Relaxed structures: CuGaSiSe4

The Cu and Ga atoms of CuGaSiSe4 were arranged in different patterns on the sites that they share. All patterns used one cell of 14 atoms with 4 of these sites, and the atoms and the lattice relaxed.

CuGaSiSe4 (C2), relaxed in r2SCAN (VASP):
{"group": "C2", "cell": {"a": 7.964, "b": 10.277, "c": 5.631, "beta": 134.99}, "sites": [["Cu", "2a", 0, 0.0001, 0], ["Ga", "2a", 0, 0.4999, 0], ["Se", "4c", 0.2454, 0.8654, 0.9927], ["Se", "4c", 0.2473, 0.6346, 0.5017], ["Si", "2b", 0, 0.75, 0.5]]}

CuGaSiSe4 (C2), relaxed in PBEsol (Quantum ESPRESSO):
{"group": "C2", "cell": {"a": 7.85, "b": 10.227, "c": 5.552, "beta": 134.99}, "sites": [["Cu", "2a", 0, 0, 0], ["Ga", "2a", 0, 0.5, 0], ["Se", "4c", 0.2441, 0.8635, 0.9945], ["Se", "4c", 0.2497, 0.1364, 0.4938], ["Si", "2b", 0, 0.25, 0.5]]}

CuGaSiSe4 (Aem2), relaxed in PBEsol (Quantum ESPRESSO):
{"group": "Aem2", "cell": {"a": 7.833, "b": 7.843, "c": 10.285}, "sites": [["Cu", "4a", 0, 0, 0.4926], ["Ga", "4b", 0.5, 0, 0.0097], ["Se", "4c", 0.0015, 0.25, 0.3635], ["Se", "4c", 0.4938, 0.25, 0.3619], ["Se", "8d", 0.2418, 0.0035, 0.1359], ["Si", "4c", 0.2405, 0.25, 0.7504]]}

CuGaSiSe4 (Ama2), relaxed in PBEsol (Quantum ESPRESSO):
{"group": "Ama2", "cell": {"a": 7.909, "b": 7.894, "c": 10.128}, "sites": [["Cu", "4a", 0, 0, 0.0137], ["Ga", "4a", 0, 0, 0.4828], ["Se", "4b", 0.25, 0.001, 0.6339], ["Se", "4b", 0.25, 0.0086, 0.1405], ["Se", "8c", 0, 0.2654, 0.3651], ["Si", "4b", 0.25, 0.2653, 0.7488]]}
